Relaxed crystal structures

Ti4AlSiN2 (P-6m2), relaxed in r2SCAN:
{"group": "P-6m2", "cell": {"a": 2.977, "c": 13.188}, "sites": [["Si", "1c", "1/3", "2/3", 0], ["Ti", "2i", "2/3", "1/3", 0.1524], ["N", "2g", 0, 0, 0.2428], ["Ti", "2h", "1/3", "2/3", 0.3304], ["Al", "1f", "2/3", "1/3", 0.5]]}

CeIrSiN (P4/nmm), relaxed in r2SCAN:
{"group": "P4/nmm", "origin": 2, "cell": {"a": 3.986, "c": 8.103}, "sites": [["Ce", "2c", 0.25, 0.25, 0.3394], ["Ir", "2a", 0.75, 0.25, 0], ["Si", "2c", 0.25, 0.25, 0.8438], ["N", "2c", 0.25, 0.25, 0.628]]}

LaIrSiN (P4/nmm), relaxed in r2SCAN:
{"group": "P4/nmm", "origin": 2, "cell": {"a": 4.019, "c": 8.21}, "sites": [["La", "2c", 0.25, 0.25, 0.3385], ["Ir", "2a", 0.75, 0.25, 0], ["Si", "2c", 0.25, 0.25, 0.8469], ["N", "2c", 0.25, 0.25, 0.634]]}

Ca3Ni4Si4N3 (I4/mmm), relaxed in r2SCAN:
{"group": "I4/mmm", "cell": {"a": 3.629, "c": 29.314}, "sites": [["Ca", "2a", 0, 0, 0], ["Ca", "4e", 0, 0, 0.2901], ["Ni", "8g", 0, 0.5, 0.1039], ["Si", "4e", 0, 0, 0.1513], ["Si", "4e", 0, 0, 0.4411], ["N", "2b", 0, 0, 0.5], ["N", "4e", 0, 0, 0.2088]]}

La3Ni2Si2N3 (I4/mmm), relaxed in r2SCAN:
{"group": "I4/mmm", "cell": {"a": 3.806, "c": 22.01}, "sites": [["La", "2a", 0, 0, 0], ["La", "4e", 0, 0, 0.3807], ["Ni", "4d", 0, 0.5, 0.25], ["Si", "4e", 0, 0, 0.1935], ["N", "2b", 0, 0, 0.5], ["N", "4e", 0, 0, 0.1134]]}

La3Ni2Si2N3 (I4/mmm), relaxed in PBEsol:
{"group": "I4/mmm", "cell": {"a": 3.767, "c": 21.941}, "sites": [["La", "2a", 0, 0, 0], ["La", "4e", 0, 0, 0.3814], ["Ni", "4d", 0, 0.5, 0.25], ["Si", "4e", 0, 0, 0.1927], ["N", "2b", 0, 0, 0.5], ["N", "4e", 0, 0, 0.1125]]}
